Relaxed structures from a DFT study of Bi(OtBu)3 adsorbed on bare Cu(111)

They can include metastable forms and reference structures, such as a clean host or a free molecule. Learned potentials proposed many of the starting structures, and made any amorphous part.

A slab (BiC12Cu108H27O3), relaxed in r2SCAN+rVV10 with the first 54 atoms held:
151
Lattice="13.0813 0 0 -6.5407 11.3288 0 0 0 30" pbc="T T F"
Cu 2.907 0 5
Cu 7.267 0 5
Cu 11.628 0 5
Cu 0.727 1.259 5
Cu 5.087 1.259 5
Cu 9.448 1.259 5
Cu -1.454 2.518 5
Cu 2.907 2.518 5
Cu 7.267 2.518 5
Cu 0.727 3.776 5
Cu 5.087 3.776 5
Cu 9.448 3.776 5
Cu -1.454 5.035 5
Cu 2.907 5.035 5
Cu 7.267 5.035 5
Cu -3.634 6.294 5
Cu 0.727 6.294 5
Cu 5.087 6.294 5
Cu -1.454 7.553 5
Cu 2.907 7.553 5
Cu 7.267 7.553 5
Cu -3.634 8.811 5
Cu 0.727 8.811 5
Cu 5.087 8.811 5
Cu -5.814 10.07 5
Cu -1.454 10.07 5
Cu 2.907 10.07 5
Cu 1.454 0 7.056
Cu 5.814 0 7.056
Cu 10.174 0 7.056
Cu -0.727 1.259 7.056
Cu 3.634 1.259 7.056
Cu 7.994 1.259 7.056
Cu 1.454 2.518 7.056
Cu 5.814 2.518 7.056
Cu 10.174 2.518 7.056
Cu -0.727 3.776 7.056
Cu 3.634 3.776 7.056
Cu 7.994 3.776 7.056
Cu -2.907 5.035 7.056
Cu 1.454 5.035 7.056
Cu 5.814 5.035 7.056
Cu -0.727 6.294 7.056
Cu 3.634 6.294 7.056
Cu 7.994 6.294 7.056
Cu -2.907 7.553 7.056
Cu 1.454 7.553 7.056
Cu 5.814 7.553 7.056
Cu -5.087 8.811 7.056
Cu -0.727 8.811 7.056
Cu 3.634 8.811 7.056
Cu -2.907 10.07 7.056
Cu 1.454 10.07 7.056
Cu 5.814 10.07 7.056
Cu 2.178 1.245 9.085
Cu 6.538 1.244 9.091
Cu 10.889 1.249 9.088
Cu -0.01 2.508 9.084
Cu 4.367 2.521 9.143
Cu 8.722 2.531 9.137
Cu 2.178 3.764 9.088
Cu 6.508 3.755 9.093
Cu 10.871 3.766 9.141
Cu -0.009 5.024 9.089
Cu 4.371 5.002 9.136
Cu 8.733 5.004 9.094
Cu -2.189 6.286 9.092
Cu 2.175 6.28 9.091
Cu 6.539 6.307 9.097
Cu -0.004 7.54 9.093
Cu 4.35 7.535 9.092
Cu 8.687 7.534 9.137
Cu -2.188 8.796 9.091
Cu 2.169 8.801 9.092
Cu 6.54 8.777 9.143
Cu -4.37 10.051 9.089
Cu -0.008 10.053 9.092
Cu 4.352 10.054 9.088
Cu -2.185 11.316 9.088
Cu 2.172 11.317 9.092
Cu 6.531 11.31 9.085
Cu 7.26 5.015 11.006
Cu 0.715 1.24 11.116
Cu 5.081 1.208 11.123
Cu 9.443 1.211 11.122
Cu 2.869 2.489 11.113
Cu 7.245 2.472 11.108
Cu 11.638 2.48 11.112
Cu 0.714 3.762 11.112
Cu -1.438 5.034 11.123
Cu 2.867 5.027 11.121
Cu -3.614 6.278 11.11
Cu 0.716 6.285 11.137
Cu 5.059 6.299 11.112
Cu -1.453 7.541 11.132
Cu 2.885 7.539 11.13
Cu -3.619 8.812 11.121
Cu 0.716 8.793 11.138
Cu 5.045 8.805 11.124
Cu -1.454 10.047 11.137
Cu 2.888 10.045 11.136
Cu -5.819 10.079 11.115
Cu -3.638 11.309 11.113
Cu 0.716 11.297 11.132
Cu 5.074 11.305 11.114
Cu 5.038 3.748 11.342
Cu 9.469 3.73 11.346
Cu 7.268 7.573 11.345
H 2.922 2.462 13.313
H -1.39 2.655 13.33
O 5.262 3.847 13.343
O 9.268 3.876 13.35
O 7.244 7.327 13.347
H 7.246 10.042 13.32
H 9.671 1.224 13.523
Bi 7.258 5.016 13.533
H 2.816 4.928 13.577
H -3.655 8.879 13.556
H 4.239 1.525 14.049
H -1.323 4.244 14.117
H 5.78 9.389 14.081
C 3.562 2.369 14.204
C -1.672 3.215 14.234
C 6.853 9.54 14.217
C 9.899 3.176 14.43
C 4.345 3.656 14.429
C 7.564 8.21 14.432
H 8.309 1.707 14.545
C 9.399 1.735 14.455
C 3.401 4.851 14.502
C -4.007 8.412 14.485
H 3.966 5.78 14.617
H -3.495 7.451 14.589
H 2.905 2.152 15.05
H -1.151 2.752 15.076
H 7.017 10.216 15.06
H 9.836 1.173 15.284
H 2.7 4.758 15.336
H -3.718 9.058 15.317
H 5.871 2.723 15.651
C 5.137 3.528 15.732
C 9.554 3.872 15.748
H 9.846 4.925 15.708
H 5.999 7.373 15.674
C 7.068 7.592 15.741
H 8.483 3.811 15.96
H 5.66 4.459 15.971
H 7.604 6.666 15.969
H 4.468 3.303 16.565
H 10.083 3.4 16.578
H 7.229 8.279 16.573

A slab (BiC12Cu108H27O3), relaxed in r2SCAN+rVV10 with the first 54 atoms held:
151
Lattice="13.0813 0 0 -6.5407 11.3288 0 0 0 30" pbc="T T F"
Cu 2.907 0 5
Cu 7.267 0 5
Cu 11.628 0 5
Cu 0.727 1.259 5
Cu 5.087 1.259 5
Cu 9.448 1.259 5
Cu -1.454 2.518 5
Cu 2.907 2.518 5
Cu 7.267 2.518 5
Cu 0.727 3.776 5
Cu 5.087 3.776 5
Cu 9.448 3.776 5
Cu -1.454 5.035 5
Cu 2.907 5.035 5
Cu 7.267 5.035 5
Cu -3.634 6.294 5
Cu 0.727 6.294 5
Cu 5.087 6.294 5
Cu -1.454 7.553 5
Cu 2.907 7.553 5
Cu 7.267 7.553 5
Cu -3.634 8.811 5
Cu 0.727 8.811 5
Cu 5.087 8.811 5
Cu -5.814 10.07 5
Cu -1.454 10.07 5
Cu 2.907 10.07 5
Cu 1.454 0 7.056
Cu 5.814 0 7.056
Cu 10.174 0 7.056
Cu -0.727 1.259 7.056
Cu 3.634 1.259 7.056
Cu 7.994 1.259 7.056
Cu 1.454 2.518 7.056
Cu 5.814 2.518 7.056
Cu 10.174 2.518 7.056
Cu -0.727 3.776 7.056
Cu 3.634 3.776 7.056
Cu 7.994 3.776 7.056
Cu -2.907 5.035 7.056
Cu 1.454 5.035 7.056
Cu 5.814 5.035 7.056
Cu -0.727 6.294 7.056
Cu 3.634 6.294 7.056
Cu 7.994 6.294 7.056
Cu -2.907 7.553 7.056
Cu 1.454 7.553 7.056
Cu 5.814 7.553 7.056
Cu -5.087 8.811 7.056
Cu -0.727 8.811 7.056
Cu 3.634 8.811 7.056
Cu -2.907 10.07 7.056
Cu 1.454 10.07 7.056
Cu 5.814 10.07 7.056
Cu 8.726 0.006 9.136
Cu 2.179 1.242 9.084
Cu 6.543 1.268 9.143
Cu 10.875 1.256 9.127
Cu -0.013 2.501 9.101
Cu 4.354 2.505 9.088
Cu 8.695 2.476 9.146
Cu 6.557 3.745 9.141
Cu -2.175 3.773 9.113
Cu 2.168 3.767 9.086
Cu -0.033 5.019 9.139
Cu 4.359 5.025 9.082
Cu 8.708 5.033 9.056
Cu 2.167 6.281 9.085
Cu 6.533 6.279 9.094
Cu -0.013 7.541 9.09
Cu 4.35 7.541 9.083
Cu 8.717 7.538 9.096
Cu -2.191 8.792 9.089
Cu 2.168 8.8 9.086
Cu 6.536 8.796 9.091
Cu -4.366 10.053 9.088
Cu -0.007 10.067 9.087
Cu 4.351 10.057 9.088
Cu -2.184 11.313 9.089
Cu 6.534 11.315 9.086
Cu -2.181 6.249 9.15
Cu 9.404 3.8 11.017
Cu 0.732 1.229 11.117
Cu 5.04 1.223 11.113
Cu -1.431 2.494 11.134
Cu 2.886 2.495 11.114
Cu 0.746 3.745 11.127
Cu 5.04 3.779 11.098
Cu 2.892 5.027 11.112
Cu 7.249 5.059 11.13
Cu 0.738 6.298 11.108
Cu 5.072 6.288 11.119
Cu 9.414 6.301 11.14
Cu 2.904 7.538 11.125
Cu 7.252 7.546 11.142
Cu -1.467 7.561 11.12
Cu -3.644 8.797 11.137
Cu 0.718 8.803 11.119
Cu 5.08 8.778 11.117
Cu -1.469 10.047 11.127
Cu 2.898 10.028 11.114
Cu 7.272 10.041 11.122
Cu -3.654 11.299 11.125
Cu 0.709 11.292 11.127
Cu 5.107 11.278 11.1
Cu 9.47 1.221 11.296
Cu -1.427 5.03 11.35
Cu 7.18 2.494 11.365
H 4.72 1.595 13.242
H 5.017 10.638 13.219
O 10.164 1.604 13.302
H 4.881 4.077 13.287
O -1.641 4.801 13.31
H 0.579 6.424 13.262
O 7.214 2.683 13.365
Bi 9.349 3.649 13.542
H 2.582 10.432 13.488
H 0.922 4.014 13.556
H -0.848 7.238 13.939
H 12.472 0.577 14.067
C -0.093 6.472 14.132
C 5.083 11.223 14.149
H 5.838 0.59 14.188
C 5.269 1.522 14.194
C 5.401 4.021 14.256
H 6.064 4.888 14.322
H 8.204 0.272 14.437
C 10.329 0.656 14.39
C 6.191 2.722 14.366
C -0.745 5.117 14.378
C 2.596 11.037 14.403
C 0.323 4.032 14.476
H -0.138 3.048 14.589
H 4.518 1.477 14.988
H 4.638 4.097 15.035
H 0.518 6.781 14.985
H 5.275 10.509 14.955
H 1.001 4.206 15.315
H 2.642 10.355 15.255
H -2.326 5.961 15.592
C 10.445 1.392 15.721
H 11.305 2.064 15.711
C -1.544 5.204 15.682
C 6.831 2.647 15.755
H 7.379 1.713 15.877
H 9.547 1.969 15.947
H 7.515 3.485 15.92
H -2.011 4.248 15.927
H 10.589 0.674 16.531
H 6.061 2.691 16.527
H -0.892 5.478 16.514

A slab (BiC12Cu108H27O3), relaxed in r2SCAN+rVV10 with the first 54 atoms held:
151
Lattice="13.0813 0 0 -6.5407 11.3288 0 0 0 30" pbc="T T F"
Cu 2.907 0 5
Cu 7.267 0 5
Cu 11.628 0 5
Cu 0.727 1.259 5
Cu 5.087 1.259 5
Cu 9.448 1.259 5
Cu -1.454 2.518 5
Cu 2.907 2.518 5
Cu 7.267 2.518 5
Cu 0.727 3.776 5
Cu 5.087 3.776 5
Cu 9.448 3.776 5
Cu -1.454 5.035 5
Cu 2.907 5.035 5
Cu 7.267 5.035 5
Cu -3.634 6.294 5
Cu 0.727 6.294 5
Cu 5.087 6.294 5
Cu -1.454 7.553 5
Cu 2.907 7.553 5
Cu 7.267 7.553 5
Cu -3.634 8.811 5
Cu 0.727 8.811 5
Cu 5.087 8.811 5
Cu -5.814 10.07 5
Cu -1.454 10.07 5
Cu 2.907 10.07 5
Cu 1.454 0 7.056
Cu 5.814 0 7.056
Cu 10.174 0 7.056
Cu -0.727 1.259 7.056
Cu 3.634 1.259 7.056
Cu 7.994 1.259 7.056
Cu 1.454 2.518 7.056
Cu 5.814 2.518 7.056
Cu 10.174 2.518 7.056
Cu -0.727 3.776 7.056
Cu 3.634 3.776 7.056
Cu 7.994 3.776 7.056
Cu -2.907 5.035 7.056
Cu 1.454 5.035 7.056
Cu 5.814 5.035 7.056
Cu -0.727 6.294 7.056
Cu 3.634 6.294 7.056
Cu 7.994 6.294 7.056
Cu -2.907 7.553 7.056
Cu 1.454 7.553 7.056
Cu 5.814 7.553 7.056
Cu -5.087 8.811 7.056
Cu -0.727 8.811 7.056
Cu 3.634 8.811 7.056
Cu -2.907 10.07 7.056
Cu 1.454 10.07 7.056
Cu 5.814 10.07 7.056
Cu 4.371 -0.001 9.091
Cu 6.505 1.246 9.137
Cu 10.897 1.238 9.086
Cu 2.164 1.272 9.097
Cu -0.004 2.501 9.108
Cu 8.707 2.497 9.09
Cu 2.188 3.748 9.129
Cu 6.524 3.755 9.093
Cu 10.891 3.759 9.082
Cu -0.001 5.026 9.079
Cu 4.359 5.016 9.09
Cu 8.708 5.021 9.088
Cu -2.192 6.286 9.082
Cu 2.178 6.281 9.088
Cu 6.536 6.28 9.09
Cu -0.012 7.547 9.08
Cu 4.357 7.538 9.096
Cu -4.359 7.561 9.144
Cu -2.217 8.806 9.133
Cu 2.181 8.799 9.091
Cu 6.533 8.8 9.098
Cu -4.366 10.031 9.089
Cu -0.008 10.055 9.089
Cu 4.36 10.058 9.091
Cu -6.532 11.323 9.109
Cu 2.176 11.315 9.087
Cu 4.329 2.473 9.217
Cu -3.65 11.303 10.992
Cu 9.448 1.236 11.123
Cu 7.275 2.513 11.121
Cu 11.596 2.496 11.116
Cu 9.437 3.748 11.123
Cu 0.683 3.794 11.097
Cu 5.089 3.788 11.142
Cu -1.476 5.014 11.09
Cu 7.257 5.018 11.126
Cu 2.913 5.056 11.113
Cu 9.435 6.244 11.107
Cu 0.728 6.296 11.107
Cu 5.081 6.285 11.138
Cu -1.434 7.517 11.109
Cu 2.907 7.546 11.138
Cu 7.236 7.526 11.129
Cu 0.735 8.785 11.12
Cu 5.077 8.795 11.137
Cu -1.43 10.041 11.105
Cu 2.914 10.047 11.13
Cu 7.243 10.052 11.132
Cu 0.758 11.292 11.106
Cu 5.072 11.309 11.142
Cu 0.684 1.239 11.181
Cu 5.12 1.232 11.344
Cu 2.859 2.557 11.329
Cu -3.637 8.75 11.348
H 0.653 4.526 13.134
O 2.053 2.199 13.192
H 7.396 2.077 13.342
H -3.342 6.244 13.278
O -3.308 8.984 13.309
O 5 0.848 13.388
H 0.861 10.936 13.412
Bi 2.938 0.024 13.509
H 3.078 4.674 13.597
H 7.583 7.451 13.578
H -0.33 3.209 13.83
C 0.515 3.878 14.016
H -1.837 6.902 13.956
C -2.903 6.754 14.15
C 6.83 2.122 14.283
H 6.208 3.019 14.263
C 1.784 3.087 14.295
C 5.98 0.87 14.45
C -3.596 8.089 14.39
H -0.323 10.047 14.377
C 0.299 10.945 14.356
C 2.968 4.03 14.478
C 7.976 7.891 14.503
H 3.893 3.459 14.585
H 7.47 8.848 14.659
H 0.266 4.541 14.848
H -3.023 6.082 15.004
H 7.557 2.208 15.094
H 1.025 10.897 15.172
H 7.72 7.222 15.33
H 0.741 1.547 15.404
H 2.838 4.671 15.354
C 1.551 2.264 15.564
H -1.978 8.882 15.591
C -3.049 8.69 15.687
C 5.28 0.921 15.806
H 2.447 1.721 15.868
H 4.665 1.818 15.889
H -3.556 9.628 15.93
H 4.65 0.041 15.962
H 1.267 2.92 16.39
H -3.204 8.005 16.523
H 6.02 0.942 16.607

A slab (BiC12Cu108H27O3), relaxed in r2SCAN+rVV10 with the first 54 atoms held:
151
Lattice="13.0813 0 0 -6.5407 11.3288 0 0 0 30" pbc="T T F"
Cu 2.907 0 5
Cu 7.267 0 5
Cu 11.628 0 5
Cu 0.727 1.259 5
Cu 5.087 1.259 5
Cu 9.448 1.259 5
Cu -1.454 2.518 5
Cu 2.907 2.518 5
Cu 7.267 2.518 5
Cu 0.727 3.776 5
Cu 5.087 3.776 5
Cu 9.448 3.776 5
Cu -1.454 5.035 5
Cu 2.907 5.035 5
Cu 7.267 5.035 5
Cu -3.634 6.294 5
Cu 0.727 6.294 5
Cu 5.087 6.294 5
Cu -1.454 7.553 5
Cu 2.907 7.553 5
Cu 7.267 7.553 5
Cu -3.634 8.811 5
Cu 0.727 8.811 5
Cu 5.087 8.811 5
Cu -5.814 10.07 5
Cu -1.454 10.07 5
Cu 2.907 10.07 5
Cu 1.454 0 7.056
Cu 5.814 0 7.056
Cu 10.174 0 7.056
Cu -0.727 1.259 7.056
Cu 3.634 1.259 7.056
Cu 7.994 1.259 7.056
Cu 1.454 2.518 7.056
Cu 5.814 2.518 7.056
Cu 10.174 2.518 7.056
Cu -0.727 3.776 7.056
Cu 3.634 3.776 7.056
Cu 7.994 3.776 7.056
Cu -2.907 5.035 7.056
Cu 1.454 5.035 7.056
Cu 5.814 5.035 7.056
Cu -0.727 6.294 7.056
Cu 3.634 6.294 7.056
Cu 7.994 6.294 7.056
Cu -2.907 7.553 7.056
Cu 1.454 7.553 7.056
Cu 5.814 7.553 7.056
Cu -5.087 8.811 7.056
Cu -0.727 8.811 7.056
Cu 3.634 8.811 7.056
Cu -2.907 10.07 7.056
Cu 1.454 10.07 7.056
Cu 5.814 10.07 7.056
Cu 8.729 0.012 9.136
Cu 2.172 1.242 9.087
Cu 6.53 1.248 9.088
Cu -0.03 2.499 9.131
Cu 4.362 2.505 9.082
Cu 8.715 2.485 9.092
Cu -2.162 3.758 9.095
Cu 2.173 3.756 9.081
Cu 6.553 3.787 9.135
Cu -0.009 5.019 9.107
Cu 4.36 5.023 9.085
Cu 8.69 5.033 9.094
Cu -2.191 6.266 9.105
Cu 2.17 6.284 9.085
Cu 6.548 6.261 9.144
Cu -0.015 7.538 9.087
Cu 4.355 7.542 9.09
Cu 8.714 7.537 9.1
Cu -2.19 8.791 9.091
Cu 2.169 8.805 9.089
Cu 6.532 8.795 9.091
Cu -4.37 10.053 9.096
Cu -0.009 10.053 9.084
Cu 4.35 10.069 9.091
Cu -2.191 11.309 9.09
Cu 6.523 11.314 9.088
Cu 10.88 1.282 9.217
Cu 9.441 3.771 10.999
Cu 0.743 1.205 11.109
Cu 5.06 1.23 11.12
Cu 2.909 2.48 11.11
Cu 7.234 2.48 11.101
Cu 5.049 3.743 11.115
Cu 0.762 3.769 11.103
Cu 2.9 5.027 11.098
Cu 0.724 6.293 11.123
Cu 5.053 6.29 11.112
Cu 9.447 6.289 11.137
Cu -1.463 7.539 11.146
Cu 2.888 7.536 11.123
Cu 7.261 7.555 11.129
Cu -3.641 8.792 11.138
Cu 0.706 8.784 11.121
Cu 5.077 8.792 11.126
Cu -1.477 10.038 11.126
Cu 2.9 10.029 11.118
Cu 7.264 10.043 11.135
Cu -3.639 11.296 11.137
Cu 0.679 11.284 11.099
Cu 5.095 11.283 11.139
Cu -1.451 5.048 11.164
Cu 9.405 1.21 11.344
Cu -1.394 2.501 11.336
Cu 7.222 5.034 11.354
O -1.305 3.284 13.226
H 1.402 3.283 13.156
O 7.281 4.652 13.318
H 4.988 6.152 13.285
H 2.306 10.16 13.319
H 6.762 0.159 13.386
O 9.11 1.507 13.39
Bi 9.475 3.695 13.52
H 0.28 1.115 13.575
H 7.162 7.326 13.564
H 0.785 4.785 13.892
H 4.737 4.534 13.975
C 0.925 3.713 14.052
C 5.185 5.514 14.16
C 7.067 0.623 14.334
C -0.406 3.026 14.32
C 2.639 10.602 14.269
H 3.73 10.64 14.264
C 8.585 0.665 14.441
H 6.65 1.633 14.355
C 6.685 5.385 14.395
C -0.212 1.521 14.467
C 7.327 6.766 14.493
H 11.903 1.024 14.565
H 8.407 6.681 14.643
H 1.626 3.565 14.878
H 4.686 5.981 15.013
H 6.625 0.035 15.143
H 2.307 9.936 15.069
H 0.407 1.28 15.335
H 6.905 7.347 15.317
H -1.177 4.689 15.475
C -0.989 3.619 15.605
H 6.493 3.606 15.616
C 6.905 4.614 15.699
C 8.997 1.216 15.803
H 10.083 1.241 15.896
H 11.16 3.131 15.891
H 7.969 4.542 15.938
H 8.601 2.223 15.961
H -0.284 3.495 16.429
H 6.414 5.121 16.532
H 8.602 0.58 16.598

A slab (BiC12Cu108H27O3), relaxed in rev-vdW-DF2 with the first 54 atoms held:
151
Lattice="13.2553 0 0 -6.6277 11.4794 0 0 0 30.399" pbc="T T F"
Cu 2.946 0 5.066
Cu 7.364 0 5.066
Cu 11.783 0 5.066
Cu 0.737 1.276 5.066
Cu 5.155 1.276 5.066
Cu 9.574 1.276 5.066
Cu -1.473 2.551 5.066
Cu 2.946 2.551 5.066
Cu 7.364 2.551 5.066
Cu 0.737 3.826 5.066
Cu 5.155 3.826 5.066
Cu 9.574 3.826 5.066
Cu -1.473 5.102 5.066
Cu 2.946 5.102 5.066
Cu 7.364 5.102 5.066
Cu -3.682 6.378 5.066
Cu 0.737 6.378 5.066
Cu 5.155 6.378 5.066
Cu -1.473 7.654 5.066
Cu 2.946 7.654 5.066
Cu 7.364 7.654 5.066
Cu -3.682 8.928 5.066
Cu 0.737 8.928 5.066
Cu 5.155 8.928 5.066
Cu -5.891 10.204 5.066
Cu -1.473 10.204 5.066
Cu 2.946 10.204 5.066
Cu 1.473 0 7.15
Cu 5.891 0 7.15
Cu 10.309 0 7.15
Cu -0.737 1.276 7.15
Cu 3.682 1.276 7.15
Cu 8.1 1.276 7.15
Cu 1.473 2.551 7.15
Cu 5.891 2.551 7.15
Cu 10.309 2.551 7.15
Cu -0.737 3.826 7.15
Cu 3.682 3.826 7.15
Cu 8.1 3.826 7.15
Cu -2.946 5.102 7.15
Cu 1.473 5.102 7.15
Cu 5.891 5.102 7.15
Cu -0.737 6.378 7.15
Cu 3.682 6.378 7.15
Cu 8.1 6.378 7.15
Cu -2.946 7.654 7.15
Cu 1.473 7.654 7.15
Cu 5.891 7.654 7.15
Cu -5.155 8.928 7.15
Cu -0.737 8.928 7.15
Cu 3.682 8.928 7.15
Cu -2.946 10.204 7.15
Cu 1.473 10.204 7.15
Cu 5.891 10.204 7.15
Cu 2.204 1.256 9.203
Cu 6.624 1.257 9.21
Cu 11.031 1.261 9.205
Cu -0.012 2.538 9.203
Cu 2.204 3.81 9.205
Cu 6.593 3.8 9.213
Cu -0.012 5.087 9.207
Cu 8.846 5.068 9.214
Cu -2.222 6.366 9.211
Cu 2.202 6.36 9.209
Cu 6.623 6.386 9.217
Cu -0.007 7.636 9.214
Cu 4.405 7.629 9.211
Cu -2.22 8.909 9.21
Cu 2.197 8.913 9.213
Cu -4.43 10.181 9.206
Cu -0.011 10.183 9.213
Cu 4.408 10.184 9.207
Cu -2.217 11.462 9.207
Cu 2.197 11.463 9.21
Cu 6.615 11.457 9.203
Cu 4.424 2.552 9.263
Cu 8.838 2.563 9.26
Cu 11.012 3.812 9.26
Cu 4.428 5.061 9.258
Cu 8.797 7.63 9.259
Cu 6.625 8.888 9.262
Cu 7.351 5.075 11.15
Cu 0.72 1.249 11.268
Cu 5.145 1.216 11.267
Cu 9.565 1.221 11.269
Cu 2.902 2.516 11.254
Cu 7.342 2.499 11.257
Cu 11.787 2.505 11.254
Cu 0.72 3.804 11.263
Cu -1.462 5.094 11.267
Cu 2.902 5.084 11.269
Cu -3.671 6.358 11.26
Cu 0.722 6.36 11.287
Cu 5.12 6.37 11.262
Cu -1.479 7.635 11.284
Cu 2.919 7.629 11.282
Cu -3.675 8.923 11.271
Cu 0.721 8.902 11.288
Cu 5.108 8.914 11.268
Cu -1.479 10.172 11.289
Cu 2.922 10.172 11.287
Cu 7.356 10.206 11.256
Cu 0.723 11.441 11.283
Cu 5.136 11.449 11.262
Cu -3.692 11.452 11.264
Cu 5.101 3.787 11.513
Cu 9.593 3.772 11.514
Cu 7.358 7.67 11.514
H 3.069 2.39 13.518
H -1.446 2.698 13.52
O 5.389 3.82 13.537
O 9.423 4.009 13.54
O 7.235 7.407 13.536
H 7.212 10.133 13.516
Bi 7.352 5.078 13.707
H 9.711 1.348 13.82
H 2.935 4.88 13.826
H -3.846 8.959 13.843
H 4.41 1.458 14.244
H 5.714 9.467 14.23
H -1.296 4.317 14.262
C 3.718 2.299 14.409
C -1.688 3.3 14.416
C 6.79 9.625 14.404
C 10.056 3.33 14.646
C 4.489 3.598 14.643
C 7.501 8.294 14.645
C 9.5 1.907 14.749
C 3.526 4.783 14.754
C -4.243 8.506 14.768
H 8.407 1.926 14.889
H 4.082 5.723 14.898
H -3.727 7.545 14.921
H 3.066 2.064 15.266
H -1.167 2.839 15.271
H 6.919 10.304 15.261
H 9.953 1.357 15.589
H 2.825 4.656 15.594
H -3.998 9.174 15.61
H 6.045 2.643 15.829
H 10.11 5.152 15.835
H 5.869 7.449 15.81
C 5.31 3.457 15.932
C 9.77 4.109 15.937
C 6.942 7.663 15.928
H 8.695 4.107 16.177
H 5.844 4.391 16.171
H 7.467 6.726 16.174
H 4.654 3.225 16.784
H 10.3 3.655 16.788
H 7.069 8.346 16.781

A slab (BiC12Cu108H27O3), relaxed in vdW-DF2 with the first 54 atoms held:
151
Lattice="13.7917 0 0 -6.8958 11.9439 0 0 0 31.629" pbc="T T F"
Cu 3.065 0 5.271
Cu 7.662 0 5.271
Cu 12.259 0 5.271
Cu 0.766 1.327 5.271
Cu 5.363 1.327 5.271
Cu 9.961 1.327 5.271
Cu -1.533 2.655 5.271
Cu 3.065 2.655 5.271
Cu 7.662 2.655 5.271
Cu 0.767 3.981 5.271
Cu 5.363 3.981 5.271
Cu 9.961 3.981 5.271
Cu -1.533 5.308 5.271
Cu 3.065 5.308 5.271
Cu 7.662 5.308 5.271
Cu -3.831 6.636 5.271
Cu 0.766 6.636 5.271
Cu 5.363 6.636 5.271
Cu -1.533 7.963 5.271
Cu 3.065 7.963 5.271
Cu 7.662 7.963 5.271
Cu -3.831 9.289 5.271
Cu 0.767 9.289 5.271
Cu 5.363 9.289 5.271
Cu -6.13 10.617 5.271
Cu -1.533 10.617 5.271
Cu 3.065 10.617 5.271
Cu 1.533 0 7.439
Cu 6.13 0 7.439
Cu 10.726 0 7.439
Cu -0.766 1.327 7.439
Cu 3.831 1.327 7.439
Cu 8.428 1.327 7.439
Cu 1.533 2.655 7.439
Cu 6.13 2.655 7.439
Cu 10.726 2.655 7.439
Cu -0.766 3.981 7.439
Cu 3.831 3.981 7.439
Cu 8.428 3.981 7.439
Cu -3.065 5.308 7.439
Cu 1.533 5.308 7.439
Cu 6.13 5.308 7.439
Cu -0.767 6.636 7.439
Cu 3.831 6.636 7.439
Cu 8.428 6.636 7.439
Cu -3.065 7.963 7.439
Cu 1.533 7.963 7.439
Cu 6.13 7.963 7.439
Cu -5.363 9.289 7.439
Cu -0.767 9.289 7.439
Cu 3.831 9.289 7.439
Cu -3.065 10.617 7.439
Cu 1.533 10.617 7.439
Cu 6.13 10.617 7.439
Cu 2.289 1.297 9.568
Cu 6.886 1.301 9.574
Cu 11.47 1.304 9.57
Cu -0.017 2.634 9.567
Cu 9.195 2.666 9.642
Cu 2.289 3.957 9.569
Cu 6.861 3.953 9.595
Cu 11.441 3.961 9.642
Cu -0.017 5.284 9.571
Cu 4.606 5.25 9.635
Cu 9.188 5.266 9.597
Cu -2.317 6.615 9.574
Cu 2.287 6.612 9.576
Cu 6.89 6.627 9.603
Cu -0.013 7.938 9.584
Cu 4.58 7.929 9.574
Cu 9.139 7.93 9.638
Cu 6.89 9.228 9.646
Cu -2.314 9.262 9.578
Cu 2.281 9.266 9.584
Cu -4.613 10.584 9.572
Cu -0.017 10.589 9.585
Cu 4.582 10.589 9.573
Cu -2.312 11.919 9.574
Cu 2.28 11.919 9.578
Cu 6.875 11.912 9.568
Cu 4.607 2.656 9.651
Cu 7.641 5.266 11.638
Cu 5.346 1.245 11.724
Cu 0.741 1.287 11.726
Cu 9.949 1.253 11.727
Cu 2.999 2.602 11.7
Cu 7.631 2.571 11.7
Cu 12.264 2.586 11.7
Cu 0.739 3.946 11.721
Cu -1.52 5.294 11.716
Cu 3.002 5.28 11.72
Cu -3.81 6.615 11.698
Cu 0.744 6.606 11.748
Cu 5.3 6.626 11.702
Cu -1.543 7.935 11.747
Cu 3.025 7.929 11.747
Cu -3.827 9.278 11.726
Cu 5.298 9.267 11.721
Cu 7.647 10.617 11.702
Cu -3.849 11.905 11.725
Cu 0.746 11.889 11.749
Cu 5.336 11.899 11.725
Cu 0.742 9.251 11.751
Cu -1.546 10.571 11.754
Cu 3.032 10.573 11.751
Cu 5.265 3.913 12.051
Cu 10.007 3.897 12.054
Cu 7.648 7.998 12.051
O 5.608 4.006 14.134
O 9.767 4.188 14.139
O 7.547 7.641 14.134
H 3.232 2.626 14.164
H -1.573 2.946 14.179
H 7.498 10.388 14.171
Bi 7.639 5.261 14.292
H -4.065 9.204 14.538
H 10.127 1.538 14.564
H 3.185 5.146 14.551
H 4.548 1.646 14.834
H -1.474 4.591 14.831
H 6.007 9.712 14.853
C 3.892 2.497 15.028
C -1.826 3.576 15.036
C 7.072 9.872 15.038
C 10.445 3.572 15.288
C 4.718 3.774 15.28
C 7.789 8.529 15.281
C 3.792 4.999 15.449
C -4.481 8.742 15.438
C 9.923 2.129 15.462
H 8.841 2.129 15.629
H 4.381 5.907 15.611
H -3.972 7.786 15.592
H 3.263 2.268 15.894
H -1.289 3.187 15.906
H 7.184 10.532 15.904
H 10.403 1.636 16.313
H 3.118 4.869 16.301
H -4.259 9.392 16.29
H 6.283 2.746 16.402
H 10.46 5.445 16.41
H 6.139 7.665 16.42
C 5.575 3.566 16.552
C 10.152 4.407 16.559
C 7.202 7.88 16.558
H 9.089 4.388 16.814
H 6.134 4.47 16.81
H 7.72 6.95 16.808
H 4.938 3.318 17.405
H 10.702 4.004 17.413
H 7.309 8.555 17.411
